Relaxed point defects in InGaP2 (R3m)

Each is one defect in a periodic cell, named by the atoms that it adds and removes. Nearby atoms may have rearranged, and its site needn't be the most stable one. Unless it was free, the lattice is the bulk crystal's, which may come from another functional.

One interstitial Ga atom (Ga13In12P24, charge +2, atomic moments summing to 0.6 μB), relaxed in r2SCAN:
49
Lattice="-8.0277 2.3174 -6.5869 -2.0069 -8.1109 -6.5869 -10.0346 1.1587 6.5869" pbc="T T T"
P -10.021 -5.808 -10.588
Ga -10.019 -3.488 -9.895
P -10.03 -3.545 -7.552
P -6.039 -3.518 -7.553
P -4.006 -6.994 -7.55
P -14.023 -3.495 -7.536
P -8.033 -0.015 -7.549
In -12.044 -4.679 -6.602
In -8.029 -4.666 -6.571
In -16.027 -4.645 -6.596
In -4.025 -4.615 -6.566
In -5.984 -1.224 -6.565
In -19.94 -4.589 -6.507
In -10.038 -1.325 -6.488
In -14.109 -1.222 -6.533
P -16.069 -4.643 -4.055
P -12.009 -4.639 -4.059
P -18.049 -1.211 -4.054
P -8.029 -4.664 -4.034
P -4.03 -4.713 -4.036
P -14.045 -1.183 -4.006
P -10.037 -1.189 -3.98
P -6.068 -1.172 -4.035
P -12.044 2.284 -3.98
Ga -14.033 -5.714 -3.398
Ga -4.114 -2.405 -3.385
Ga -10.027 -5.818 -3.321
Ga -6.044 -5.824 -3.292
Ga -8.036 -2.363 -3.293
Ga -16.045 -2.342 -3.316
Ga -12.048 -2.347 -3.3
Ga -14.053 1.128 -3.299
Ga -10.02 1.137 -3.313
Ga -6.005 1.142 -3.311
Ga -2.028 -1.2 -1.658
P -9.983 -5.793 -0.975
P -12.035 -2.387 -0.95
P -8.007 -2.329 -0.95
P -4.01 -2.347 -0.951
P -10.029 1.132 -0.968
P -6.053 1.152 -0.967
P -14.082 1.155 -0.949
In -12.055 -0.036 -0.13
In -10.004 -3.49 -0.009
In -8.042 -0.024 -0.016
In -4.135 0.034 0.099
P -12.044 -0.031 2.505
P -7.992 -0.012 2.526
Ga -9.934 -1.227 3.189

One interstitial In atom (Ga12In13P24, charge +3), loosely relaxed in r2SCAN:
49
Lattice="-8.0277 2.3174 -6.5869 -2.0069 -8.1109 -6.5869 -10.0346 1.1587 6.5869" pbc="T T T"
P -10.034 -5.794 -10.578
Ga -10.02 -3.477 -9.888
P -10.027 -3.537 -7.55
P -4.024 -6.877 -7.525
P -14.019 -3.467 -7.529
P -6.044 -3.492 -7.535
P -7.962 -0.047 -7.522
In -16.027 -4.61 -6.587
In -12.047 -4.647 -6.588
In -8.033 -4.638 -6.545
In -19.909 -4.54 -6.487
In -4.021 -4.507 -6.513
In -10.03 -1.345 -6.459
In -14.165 -1.229 -6.486
In -5.909 -1.233 -6.511
P -12.01 -4.617 -4.053
P -4.027 -4.685 -4.006
P -16.092 -4.601 -4.049
P -8.033 -4.639 -4.019
P -18.052 -1.207 -4.048
P -14.044 -1.158 -3.981
P -10.041 -1.164 -3.961
P -6.074 -1.143 -4.007
P -12.049 2.311 -3.963
Ga -14.055 -5.645 -3.405
Ga -4.149 -2.392 -3.353
Ga -10.03 -5.791 -3.318
Ga -6.052 -5.795 -3.284
Ga -16.041 -2.308 -3.297
Ga -12.046 -2.329 -3.296
Ga -8.044 -2.346 -3.282
Ga -14.061 1.158 -3.295
Ga -10.028 1.162 -3.306
Ga -6.012 1.172 -3.3
In -1.998 -1.158 -1.626
P -9.972 -5.756 -0.979
P -10.013 1.17 -0.961
P -6.07 1.196 -0.963
P -12.024 -2.361 -0.944
P -8.002 -2.297 -0.941
P -4.061 -2.346 -0.906
P -14.076 1.194 -0.943
In -12.04 -0.002 -0.203
In -9.997 -3.462 0.001
In -8.04 0.001 -0.001
In -4.174 0.092 0.126
P -12.059 -0.005 2.458
P -7.995 0.018 2.535
Ga -9.904 -1.24 3.186

One interstitial In atom (Ga12In13P24, charge +1), loosely relaxed in r2SCAN:
49
Lattice="-8.0277 2.3174 -6.5869 -2.0069 -8.1109 -6.5869 -10.0346 1.1587 6.5869" pbc="T T T"
P -10.05 -5.802 -10.676
Ga -10.018 -3.497 -9.92
P -4.013 -6.954 -7.574
P -10.032 -3.494 -7.567
P -8.028 -0.004 -7.571
P -6.05 -3.496 -7.484
P -14.041 -3.448 -7.548
In -10.05 -1.17 -6.686
In -8.059 -4.653 -6.572
In -16.06 -4.6 -6.578
In -12.036 -4.639 -6.612
In -14.024 -1.146 -6.232
P -3.987 -4.669 -4.078
P -12.037 -4.6 -4.056
P -10.215 -1.11 -4.131
P -6.036 -1.122 -4.078
P -12.089 2.138 -4.134
P -8.079 -4.665 -4.042
P -16.06 -4.634 -4.034
P -18.056 -1.171 -4.033
P -14.121 -1.201 -3.765
Ga -3.708 -2.144 -3.479
Ga -6.013 -6.079 -3.401
Ga -8.271 -2.168 -3.403
Ga -10.017 1.172 -3.361
Ga -10.069 -5.813 -3.314
Ga -14.014 -5.716 -3.328
Ga -6.033 1.178 -3.335
Ga -16.137 -2.37 -3.226
Ga -12.073 -2.348 -3.243
Ga -14.086 1.145 -3.244
In -5.983 -3.455 -2.551
P -10.042 -5.802 -0.964
P -7.998 -2.328 -0.962
P -4.04 -2.333 -1.029
P -10.004 1.174 -1.027
P -6.035 1.169 -0.982
P -12.001 -2.326 -0.911
P -14.034 1.193 -0.91
In -11.995 0.024 -0.087
In -4.03 -0.005 -0.103
In -14.043 -3.486 -0.041
In -10.005 -3.504 0.009
In -16.06 0.004 -0.041
In -8.026 0.002 -0.024
P -11.793 0.135 2.446
P -7.992 -0.015 2.533
Ga -9.943 -1.174 3.262
In -10.044 1.15 6.542

One interstitial In atom (Ga12In13P24, charge +2, atomic moments summing to 0.6 μB), relaxed in r2SCAN:
49
Lattice="-8.0277 2.3174 -6.5869 -2.0069 -8.1109 -6.5869 -10.0346 1.1587 6.5869" pbc="T T T"
P -10.035 -5.795 -10.665
Ga -10.002 -3.495 -9.906
P -4.012 -6.964 -7.568
P -14.039 -3.462 -7.553
P -10.028 -3.496 -7.562
P -8.036 0.003 -7.566
P -6.026 -3.482 -7.505
In -10.04 -1.18 -6.68
In -16.074 -4.608 -6.583
In -12.021 -4.644 -6.605
In -8.029 -4.635 -6.6
In -14.05 -1.158 -6.257
P -8.068 -4.661 -4.056
P -3.983 -4.664 -4.081
P -12.037 -4.614 -4.056
P -10.188 -1.098 -4.124
P -6.029 -1.12 -4.081
P -12.061 2.15 -4.124
P -16.054 -4.63 -4.041
P -18.053 -1.166 -4.041
P -14.092 -1.189 -3.806
Ga -3.757 -2.172 -3.462
Ga -6.017 -6.062 -3.407
Ga -8.258 -2.186 -3.409
Ga -10.07 -5.815 -3.303
Ga -14.027 -5.73 -3.322
Ga -12.051 -2.357 -3.253
Ga -14.084 1.164 -3.256
Ga -9.996 1.176 -3.333
Ga -6.02 1.194 -3.319
Ga -16.124 -2.36 -3.249
In -6 -3.465 -2.529
P -10.045 -5.802 -0.963
P -8.011 -2.318 -0.967
P -4.041 -2.333 -1.016
P -10.018 1.166 -1.001
P -6.032 1.175 -0.974
P -12.006 -2.329 -0.921
P -14.04 1.192 -0.924
In -14.043 -3.492 -0.054
In -16.064 0.009 -0.054
In -12.02 0.011 -0.08
In -4.034 0.007 -0.093
In -10.019 -3.51 0.004
In -8.023 0.021 -0.018
P -8.006 -0.01 2.533
P -11.857 0.103 2.462
Ga -9.968 -1.176 3.267
In -10.043 1.152 6.554

P in place of one Ga atom (Ga11In12P25, charge +1, atomic moments summing to 0.5 μB), loosely relaxed in r2SCAN:
48
Lattice="-8.0277 2.3174 -6.5869 -2.0069 -8.1109 -6.5869 -10.0346 1.1587 6.5869" pbc="T T T"
P -10.029 -5.792 -10.65
Ga -10.026 -3.49 -9.884
P -4.042 -6.947 -7.534
P -14.009 -3.476 -7.488
P -10.015 -3.491 -7.517
P -6.019 -3.48 -7.522
P -8.035 -0.034 -7.536
In -12.005 -4.669 -6.57
In -16.039 -4.643 -6.632
In -4.025 -4.641 -6.57
In -14.032 -1.153 -6.57
In -10.047 -1.177 -6.574
In -6.029 -1.172 -6.57
In -8.012 -4.63 -6.536
P -16.075 -4.621 -4.065
P -18.054 -1.188 -4.064
P -12.053 -4.705 -3.978
P -7.932 -4.587 -3.966
P -3.989 -4.636 -4.021
P -14.039 -1.157 -4.021
P -10.02 -1.17 -4.02
P -6.008 -1.141 -4.022
P -12.035 2.327 -4.018
Ga -14.112 -5.83 -3.289
P -10.062 -5.81 -3.32
Ga -5.947 -5.8 -3.255
Ga -16.046 -2.315 -3.293
Ga -12.015 -2.301 -3.267
Ga -7.994 -2.259 -3.256
Ga -4.021 -2.324 -3.289
Ga -14.014 1.168 -3.266
Ga -10.024 1.156 -3.318
Ga -6.029 1.168 -3.297
P -10.057 -5.812 -1.093
P -10.04 1.149 -0.96
P -12.053 -2.324 -0.93
P -8.005 -2.291 -0.902
P -4.006 -2.315 -0.936
P -14.055 1.144 -0.928
P -6.021 1.176 -0.93
In -10.03 -3.466 -0.045
In -12.038 -0.004 0.004
In -8.034 0.041 0.017
In -4.032 -0.006 0.015
In -0.044 -0.031 -0.048
P -12.062 -0.016 2.554
P -8.087 0.025 2.611
Ga -10.092 -1.197 3.297

P in place of one In atom (Ga12In11P25, charge +2), loosely relaxed in r2SCAN:
48
Lattice="-8.0277 2.3174 -6.5869 -2.0069 -8.1109 -6.5869 -10.0346 1.1587 6.5869" pbc="T T T"
P -10.021 -5.782 -10.878
Ga -10.043 -3.409 -9.945
P -10.031 -3.453 -7.575
P -14.122 -3.487 -7.515
P -6.061 -3.499 -7.489
P -3.786 -7.062 -7.418
P -8.01 0.254 -7.416
In -12.062 -4.604 -6.609
In -14.066 -1.171 -6.567
In -10.047 -1.122 -6.591
In -16.076 -4.698 -6.506
In -8.091 -4.67 -6.549
In -3.997 -4.605 -6.549
In -5.987 -1.158 -6.549
P -8.081 -4.665 -3.98
P -16.002 -4.647 -3.954
P -12.033 -4.63 -4.035
P -4.053 -4.629 -4.014
P -14.055 -1.164 -4.013
P -10.04 -1.19 -4.05
P -6.036 -1.194 -4.014
P -18.044 -1.107 -3.954
P -12.069 2.326 -4.049
Ga -10.079 1.13 -3.397
Ga -5.968 1.12 -3.359
Ga -13.96 -5.834 -3.295
Ga -10.09 -5.829 -3.273
Ga -6.056 -5.803 -3.283
Ga -16.046 -2.314 -3.261
Ga -12.05 -2.318 -3.3
Ga -8.053 -2.342 -3.281
Ga -4.013 -2.317 -3.306
Ga -14.05 1.149 -3.301
P -4.029 -2.326 -0.957
P -9.954 1.206 -1.03
P -5.998 1.152 -0.99
P -8.072 -2.376 -0.926
P -12.044 -2.298 -0.944
P -14.034 1.147 -0.945
P -10.234 -5.909 -0.79
P -12.029 -6.943 -0.01
In -11.968 0.044 -0.047
In -8.01 -0.032 -0.023
In -3.989 -0.028 -0.004
In -10.099 -3.463 0.081
P -12.039 0.001 2.534
P -8.019 0.001 2.551
Ga -10.028 -1.061 3.293

P in place of one In atom (Ga12In11P25, charge +1, atomic moments summing to 0.5 μB), loosely relaxed in r2SCAN:
48
Lattice="-8.0277 2.3174 -6.5869 -2.0069 -8.1109 -6.5869 -10.0346 1.1587 6.5869" pbc="T T T"
P -10.021 -5.786 -10.577
Ga -10.04 -3.468 -9.864
P -3.795 -7.061 -7.527
P -14.131 -3.488 -7.52
P -6.043 -3.489 -7.504
P -10.021 -3.401 -7.508
P -8.013 0.243 -7.526
In -8.071 -4.661 -6.567
In -12.06 -4.581 -6.605
In -3.996 -4.648 -6.561
In -14.067 -1.169 -6.572
In -10.017 -1.065 -6.558
In -6.022 -1.136 -6.56
In -16.126 -4.68 -6.545
P -12.045 -4.619 -4.051
P -8.061 -4.654 -4.008
P -16.048 -4.646 -3.988
P -4.033 -4.649 -4.009
P -14.053 -1.163 -4.019
P -6.043 -1.167 -4.008
P -18.069 -1.149 -3.988
P -10.034 -1.142 -4.013
P -12.027 2.31 -4.013
Ga -14.006 -5.816 -3.342
Ga -10.075 -5.818 -3.339
Ga -6.049 -5.802 -3.291
Ga -16.054 -2.316 -3.281
Ga -12.04 -2.31 -3.305
Ga -8.05 -2.336 -3.292
Ga -4.026 -2.325 -3.309
Ga -6.014 1.15 -3.276
Ga -14.04 1.154 -3.306
Ga -10.018 1.17 -3.274
P -4.029 -2.326 -0.953
P -10.233 -5.908 -0.93
P -8.079 -2.382 -0.935
P -12.052 -2.304 -0.949
P -14.042 1.143 -0.949
P -5.948 1.131 -0.921
P -9.977 1.191 -0.926
In -10.109 -3.514 0.042
In -12.002 0.022 -0.016
In -7.99 -0.042 -0.018
In -3.923 -0.032 0.029
P -12.056 -0.008 2.536
P -8.015 -0.012 2.538
Ga -10.034 -1.111 3.245
P -10.018 1.169 6.424

Ga in place of one P atom (Ga13In12P23, charge -1, atomic moments summing to 0.6 μB), relaxed in r2SCAN:
48
Lattice="-8.0277 2.3174 -6.5869 -2.0069 -8.1109 -6.5869 -10.0346 1.1587 6.5869" pbc="T T T"
Ga -10.042 -5.796 -10.549
Ga -10.011 -3.463 -9.936
P -4.019 -6.947 -7.54
P -14.038 -3.47 -7.532
P -10.025 -3.453 -7.538
P -6.016 -3.475 -7.534
P -8.027 -0.01 -7.541
In -16.044 -4.633 -6.577
In -12.022 -4.643 -6.612
In -8.038 -4.642 -6.598
In -4.022 -4.64 -6.561
In -10.035 -1.163 -6.556
In -6.029 -1.166 -6.562
P -12.031 -4.659 -4.041
P -16.002 -4.64 -4.026
P -8.012 -4.627 -4.031
P -4.009 -4.615 -4.012
P -14.045 -1.158 -4.026
P -10.076 -1.199 -4.006
P -6.002 -1.167 -4.014
P -18.038 -1.112 -4.024
P -12.1 2.303 -4.009
Ga -10.07 1.142 -3.37
Ga -5.997 1.171 -3.358
Ga -14.026 -5.802 -3.318
Ga -10.013 -5.782 -3.311
Ga -6.006 -5.796 -3.303
Ga -12.052 -2.353 -3.3
Ga -16.047 -2.315 -3.306
Ga -8.024 -2.303 -3.302
Ga -4.038 -2.331 -3.302
Ga -14.084 1.166 -3.299
P -10.048 1.152 -0.965
P -5.997 1.156 -0.959
P -10.017 -5.783 -0.947
P -12.046 -2.326 -0.938
P -8.02 -2.31 -0.944
P -4.002 -2.309 -0.935
P -14.059 1.159 -0.938
In -10.028 -3.468 0.012
In -6.013 -3.47 0.003
In -12.043 0 0
In -8.025 0.023 -0.027
In -4.019 0.005 0.029
P -8.042 0.022 2.544
P -12.052 -0.009 2.561
Ga -10.027 -1.136 3.269
In -10.037 1.154 6.553

In in place of one P atom (Ga12In13P23, charge -2), loosely relaxed in r2SCAN:
48
Lattice="-8.0277 2.3174 -6.5869 -2.0069 -8.1109 -6.5869 -10.0346 1.1587 6.5869" pbc="T T T"
In -10.057 -5.808 -10.605
Ga -9.99 -3.397 -9.864
P -4.03 -6.954 -7.611
P -8.036 -0.015 -7.614
P -14.047 -3.47 -7.537
P -5.998 -3.464 -7.549
P -10.022 -3.401 -7.485
In -4.025 -4.68 -6.564
In -16.081 -4.623 -6.607
In -12.021 -4.629 -6.619
In -8.021 -4.631 -6.634
In -14.045 -1.156 -6.576
In -6.065 -1.146 -6.564
In -10.016 -1.114 -6.511
P -12.027 -4.659 -4.059
P -15.995 -4.633 -4.063
P -7.975 -4.602 -4.074
P -18.026 -1.108 -4.06
P -3.999 -4.618 -4.008
P -14.041 -1.155 -4.023
P -10.089 -1.2 -3.966
P -5.996 -1.156 -4.007
P -12.108 2.291 -3.965
Ga -14.04 -5.791 -3.356
Ga -9.973 -5.755 -3.375
Ga -5.998 -5.794 -3.308
Ga -12.053 -2.371 -3.295
Ga -16.041 -2.313 -3.323
Ga -8.016 -2.295 -3.306
Ga -4.058 -2.346 -3.289
Ga -14.106 1.175 -3.297
Ga -5.93 1.154 -3.274
Ga -10.126 1.109 -3.225
P -10.009 -5.778 -1.053
P -12.059 -2.338 -0.933
P -8.022 -2.318 -0.949
P -4.009 -2.315 -0.918
P -10.093 1.126 -0.86
P -5.947 1.131 -0.896
P -14.075 1.153 -0.934
In -10.036 -3.504 -0.018
In -8.014 0.017 -0.033
In -12.09 -0.029 0.051
In -3.965 -0.009 0.078
P -8.043 0.031 2.526
P -12.083 -0.024 2.583
Ga -10.027 -1.151 3.228
In -10.022 1.164 6.479

In in place of one P atom (Ga12In13P23, charge -1, atomic moments summing to 0.6 μB), relaxed in r2SCAN:
48
Lattice="-8.0277 2.3174 -6.5869 -2.0069 -8.1109 -6.5869 -10.0346 1.1587 6.5869" pbc="T T T"
In -10.054 -5.806 -10.562
Ga -9.999 -3.349 -9.913
P -4.04 -6.94 -7.557
P -8.03 -0.035 -7.562
P -14.038 -3.467 -7.53
P -6.008 -3.473 -7.538
P -10.025 -3.438 -7.524
In -16.043 -4.636 -6.582
In -12.023 -4.642 -6.617
In -8.028 -4.636 -6.615
In -4.022 -4.643 -6.551
In -14.043 -1.153 -6.573
In -6.031 -1.166 -6.554
In -10.041 -1.153 -6.531
P -7.99 -4.614 -4.052
P -12.02 -4.668 -4.047
P -15.965 -4.634 -4.037
P -4.017 -4.599 -4.005
P -14.046 -1.156 -4.018
P -10.099 -1.23 -3.988
P -5.994 -1.181 -4.009
P -18.018 -1.086 -4.036
P -12.139 2.3 -3.988
Ga -14.011 -5.804 -3.329
Ga -9.983 -5.764 -3.342
Ga -6.004 -5.794 -3.297
Ga -12.067 -2.376 -3.291
Ga -16.041 -2.31 -3.308
Ga -8.023 -2.302 -3.297
Ga -4.045 -2.334 -3.289
Ga -10.176 1.08 -3.317
Ga -5.888 1.123 -3.334
Ga -14.117 1.169 -3.294
P -9.988 -5.769 -0.988
P -12.054 -2.331 -0.931
P -8.017 -2.312 -0.943
P -4.006 -2.312 -0.923
P -10.072 1.139 -0.931
P -5.98 1.148 -0.944
P -14.068 1.156 -0.933
In -10.031 -3.468 0.005
In -12.063 -0.01 0.024
In -8.024 0.022 -0.034
In -4.012 -0.006 0.056
P -8.05 0.039 2.536
P -12.064 -0.014 2.577
Ga -10.025 -1.124 3.253
In -10.021 1.159 6.403

Ga in place of one P atom (Ga24In23P45, charge -2), relaxed in r2SCAN:
92
Lattice="0 2.3174 13.1739 12.0416 -2.3174 6.5869 10.0346 10.4283 0" pbc="T T T"
In 10.029 10.428 0.058
P 4.045 -0.015 2.58
P 6.008 3.454 2.567
P 8.006 6.923 2.58
P 12.077 6.914 2.58
Ga 10.038 10.429 2.59
Ga 6.031 -1.144 3.292
Ga 3.996 2.3 3.291
Ga 8.022 2.309 3.295
Ga 6.021 5.771 3.284
Ga 10.037 5.793 3.287
Ga 12.019 9.268 3.282
P 10.045 -1.156 5.603
P 6.024 5.802 5.642
P 10.04 5.795 5.645
P 4.009 2.314 5.653
P 8.036 2.316 5.652
P 12.041 2.322 5.669
P 14.065 5.796 5.663
P 12.089 9.237 5.67
P 7.992 9.25 5.658
P 16.078 9.26 5.654
In 1.983 1.138 6.572
In 10.036 1.131 6.615
In 14.037 1.127 6.622
In 6.019 1.153 6.588
In 4.014 4.638 6.576
In 8.029 4.64 6.59
In 12.045 4.642 6.602
In 16.071 4.635 6.608
In 10.035 8.13 6.565
In 14.069 8.112 6.639
In 18.1 8.129 6.624
P 2.002 1.164 9.135
P 6.015 1.16 9.148
P 4.023 4.637 9.127
P 8.008 4.658 9.15
P 10.021 8.092 9.127
P 10.018 1.209 9.167
P 14.054 1.196 9.174
P 12.041 4.645 9.159
P 16.064 4.655 9.165
P 14.035 8.112 9.193
P 18.027 8.108 9.177
Ga 8.031 0.001 9.875
Ga 12.031 -0.02 9.869
Ga 2.022 3.48 9.878
Ga 6.012 3.475 9.873
Ga 10.011 3.494 9.87
Ga 14.061 3.486 9.875
Ga 8.013 6.962 9.889
Ga 12.022 6.956 9.891
Ga 16.043 6.969 9.896
Ga 20.084 6.959 9.86
Ga 10.03 10.407 9.86
Ga 14.035 10.437 9.89
P 8.035 0.005 12.235
P 2.003 3.472 12.203
P 6.01 3.478 12.226
P 10.035 3.494 12.23
P 14.043 3.491 12.236
P 8.028 6.966 12.245
P 12.038 6.968 12.248
P 10.04 10.44 12.189
P 14.048 10.434 12.246
P 12.043 0.05 12.259
P 16.058 6.955 12.256
In 3.989 2.329 13.202
In 8.023 2.327 13.165
In 12.036 2.334 13.213
In 6.022 5.792 13.184
In 10.031 5.802 13.193
In 14.042 5.802 13.195
In 18.061 5.792 13.223
In 8.059 9.294 13.203
In 12.019 9.295 13.202
In 16.059 9.28 13.189
In 20.091 9.258 13.161
P 8.039 2.32 15.716
P 10.035 5.784 15.75
P 16.059 9.274 15.748
P 20.067 9.268 15.726
P 12.052 2.329 15.759
P 14.06 5.774 15.753
P 18.043 5.795 15.773
Ga 10.029 1.163 16.449
Ga 12.041 4.632 16.491
Ga 16.051 4.617 16.49
Ga 14.051 8.088 16.475
Ga 18.059 8.117 16.483
P 16.043 4.628 18.843
P 18.077 8.123 18.84
